Relaxed structures: Pnma Nd2S3(101) on Pm-3m BaSnO3(110)

1 cell of Nd2S3(101) on 3 of BaSnO3(110), with [010] along [001]; the film is strained by +2.0% and +1.0% in the plane and −1.4% along its normal. The learned potential PET-MAD placed the film on the substrate, for up to three pairs of terminations. DFT then relaxed up to 6 Å on each side of the interface, with the rest of the substrate held and the rest of the film rigid, and the same atoms of each slab alone.

The interface (21 Ba, 32 Nd, 63 O, 48 S and 21 Sn atoms), relaxed in r2SCAN+rVV10:
185
Lattice="4.1233 0 0 0 17.4936 0 0 0 61.44" pbc="T T F"
O 2.063 4.47 6.718
O 2.063 10.302 6.718
O 2.063 16.133 6.718
Ba 0.001 5.684 7.726
Ba 0.001 11.515 7.726
Ba 0.001 17.346 7.726
O 0.001 2.621 7.87
O 0.001 8.452 7.87
O 0.001 14.284 7.87
Sn 2.063 2.974 7.967
Sn 2.063 8.805 7.967
Sn 2.063 14.636 7.967
O 2.062 1.304 9.166
O 2.062 7.136 9.166
O 2.062 12.967 9.166
O 2.058 4.23 9.538
O 2.058 10.061 9.538
O 2.058 15.892 9.538
O 4.123 0.017 10.797
Ba 4.121 2.889 10.848
Sn 2.061 5.826 10.801
O 4.123 5.848 10.797
Ba 4.121 8.72 10.848
Sn 2.061 11.657 10.801
O 4.123 11.679 10.797
Ba 4.121 14.551 10.848
Sn 2.061 17.488 10.801
O 2.062 1.458 12.27
O 2.062 4.373 12.27
O 2.062 7.289 12.27
O 2.062 10.205 12.27
O 2.062 13.12 12.27
O 2.062 16.036 12.27
Ba 0 0 13.728
O 0 2.916 13.728
Sn 2.062 2.916 13.728
Ba 0 5.831 13.728
O 0 8.747 13.728
Sn 2.062 8.747 13.728
Ba 0 11.662 13.728
O 0 14.578 13.728
Sn 2.062 14.578 13.728
O 2.062 1.458 15.186
O 2.062 4.373 15.186
O 2.062 7.289 15.186
O 2.062 10.205 15.186
O 2.062 13.12 15.186
O 2.062 16.036 15.186
O 0 0 16.644
Sn 2.062 0 16.644
Ba 0 2.916 16.644
O 0 5.831 16.644
Sn 2.062 5.831 16.644
Ba 0 8.747 16.644
O 0 11.662 16.644
Sn 2.062 11.662 16.644
Ba 0 14.578 16.644
O 2.062 1.458 18.102
O 2.062 4.373 18.102
O 2.062 7.289 18.102
O 2.062 10.205 18.102
O 2.062 13.12 18.102
O 2.062 16.036 18.102
Ba 0 0 19.559
O 0 2.916 19.559
Sn 2.062 2.916 19.559
Ba 0 5.831 19.559
O 0 8.747 19.559
Sn 2.062 8.747 19.559
Ba 0 11.662 19.559
O 0 14.578 19.559
Sn 2.062 14.578 19.559
O 2.062 1.458 21.017
O 2.062 4.373 21.017
O 2.062 7.289 21.017
O 2.062 10.205 21.017
O 2.062 13.12 21.017
O 2.062 16.036 21.017
Sn 2.061 0.003 22.439
O 4.122 0.026 22.43
Ba 0 2.955 22.424
O 4.123 5.873 22.41
Ba 4.122 8.738 22.424
O 4.122 11.661 22.448
Sn 2.061 5.819 22.476
Sn 2.06 11.677 22.533
Ba 4.121 14.54 22.47
O 2.062 4.257 23.731
O 2.059 16.01 23.839
O 2.061 1.378 24.037
O 2.06 10.226 23.991
O 2.058 13.107 24.03
O 2.059 7.087 24.084
Ba 0 0.068 25.201
O 0 2.806 25.224
Sn 2.058 8.677 25.247
Sn 2.062 3.018 25.296
O 4.12 8.564 25.251
Sn 2.056 14.639 25.37
O 4.117 14.74 25.521
Ba 0 5.683 25.833
Ba 4.117 11.351 26.005
O 2.061 4.459 26.588
O 2.054 16.16 26.744
O 2.056 9.456 27.026
S 2.055 13.261 27.478
Nd 4.114 15.565 27.963
S 4.105 0.871 28.137
S 4.11 10.978 29.109
Nd 2.047 8.945 29.295
Nd 2.043 1.484 29.904
S 2.041 4.149 30.077
S 4.108 7.314 30.157
Nd 2.047 12.573 30.19
S 2.045 15.681 30.241
S 4.105 1.393 31.823
Nd 4.104 4.602 31.858
S 2.046 10.22 31.947
S 4.107 13.19 31.987
Nd 4.105 16.031 32.395
Nd 4.106 8.479 32.939
S 2.044 6.511 33.052
S 2.042 3.439 33.906
Nd 2.043 12.408 34.027
S 2.043 17.165 33.981
Nd 4.106 1.675 34.775
S 4.105 14.412 34.819
S 4.106 10.644 34.9
S 4.103 7.568 35.695
Nd 2.042 5.535 35.871
Nd 2.043 15.574 36.456
Nd 2.043 9.454 36.715
S 2.044 0.962 36.829
S 4.106 3.865 36.918
S 2.045 12.551 37.072
S 4.103 15.767 38.38
S 2.041 6.954 38.537
S 4.105 9.858 38.623
Nd 4.106 1.366 38.737
Nd 4.106 12.741 38.995
Nd 4.106 5.287 39.583
S 2.045 3.25 39.756
S 2.042 0.178 40.556
S 2.043 13.903 40.63
Nd 2.043 9.146 40.677
Nd 4.106 15.907 41.425
S 4.106 7.382 41.549
S 4.105 11.151 41.469
S 4.103 4.306 42.344
Nd 2.042 2.273 42.521
Nd 2.043 12.312 43.105
Nd 2.043 6.192 43.365
S 2.044 15.194 43.478
S 4.106 0.603 43.568
S 2.045 9.289 43.721
S 4.103 12.505 45.03
S 2.041 3.692 45.187
S 4.105 6.596 45.273
Nd 4.106 15.598 45.387
Nd 4.106 9.479 45.645
Nd 4.106 2.025 46.232
S 2.045 17.482 46.406
S 2.042 14.409 47.205
Nd 2.043 5.884 47.326
S 2.043 10.641 47.279
S 4.105 7.889 48.118
Nd 4.106 12.645 48.074
S 4.106 4.12 48.198
S 4.104 1.086 49.059
Nd 2.043 16.584 49.166
Nd 2.043 9.054 49.767
Nd 2.044 2.985 50.315
S 2.045 11.914 50.305
S 4.106 14.854 50.285
S 2.045 6.105 50.441
S 4.106 9.18 51.757
S 2.044 0.328 51.865
S 4.105 3.409 52.174
Nd 4.106 12.382 52.324
Nd 4.104 6.087 52.36
Nd 4.107 16.204 52.737
S 2.044 14.301 53.379
S 2.045 7.126 54.295
S 2.041 11.048 54.26
Nd 4.102 9.153 54.517

The strained slab of Pnma Nd2S3(101) alone (32 Nd and 48 S atoms), relaxed in r2SCAN+rVV10:
80
Lattice="4.1233 0 0 0 17.4936 0 0 0 40.32" pbc="T T F"
Nd 2.011 15.995 6.94
S 4.073 0.496 7.129
S 4.073 14.136 7.136
S 4.074 10.846 8.005
Nd 2.012 8.984 8.69
Nd 2.011 1.532 9.016
Nd 2.012 12.761 8.967
S 2.011 4.192 9.141
S 4.073 7.321 9.438
S 2.011 15.92 9.61
S 4.072 1.513 10.87
Nd 4.072 4.66 10.956
S 4.074 13.209 10.97
S 2.012 10.289 11.06
Nd 4.073 16.057 11.525
Nd 4.073 8.531 12.104
S 2.011 6.562 12.198
S 2.01 3.516 13.013
Nd 2.012 12.484 13.134
S 2.011 17.241 13.087
Nd 4.074 1.752 13.882
S 4.073 14.489 13.926
S 4.074 10.72 14.006
S 4.071 7.644 14.802
Nd 2.011 5.611 14.978
Nd 2.011 15.65 15.563
Nd 2.011 9.531 15.822
S 2.012 1.038 15.936
S 4.074 3.942 16.025
S 2.013 12.627 16.178
S 4.072 15.843 17.487
S 2.009 7.03 17.644
S 4.073 9.934 17.73
Nd 4.074 1.442 17.844
Nd 4.074 12.817 18.102
Nd 4.074 5.364 18.69
S 2.013 3.326 18.863
S 2.01 0.254 19.662
S 2.011 13.979 19.737
Nd 2.012 9.222 19.783
Nd 4.074 15.983 20.532
S 4.073 11.227 20.576
S 4.074 7.459 20.656
S 4.071 4.383 21.451
Nd 2.011 2.349 21.627
Nd 2.011 12.388 22.212
Nd 2.011 6.269 22.471
S 2.012 15.27 22.585
S 4.074 0.68 22.675
S 2.013 9.365 22.828
S 4.072 12.582 24.137
S 2.009 3.769 24.294
S 4.073 6.672 24.379
Nd 4.074 15.674 24.493
Nd 4.074 9.555 24.752
Nd 4.074 2.102 25.339
S 2.013 0.065 25.512
S 2.01 14.486 26.312
Nd 2.012 5.96 26.433
S 2.011 10.718 26.386
S 4.073 7.965 27.225
Nd 4.074 12.722 27.181
S 4.074 4.197 27.305
S 4.072 1.162 28.166
Nd 2.011 16.66 28.272
Nd 2.011 9.131 28.874
Nd 2.012 3.061 29.422
S 2.013 11.99 29.412
S 4.075 14.93 29.392
S 2.013 6.181 29.548
S 4.074 9.256 30.864
S 2.012 0.405 30.972
S 4.074 3.485 31.281
Nd 4.074 12.458 31.43
Nd 4.073 6.163 31.466
Nd 4.075 16.281 31.844
S 2.012 14.377 32.486
S 2.013 7.202 33.402
S 2.009 11.124 33.367
Nd 4.07 9.23 33.624
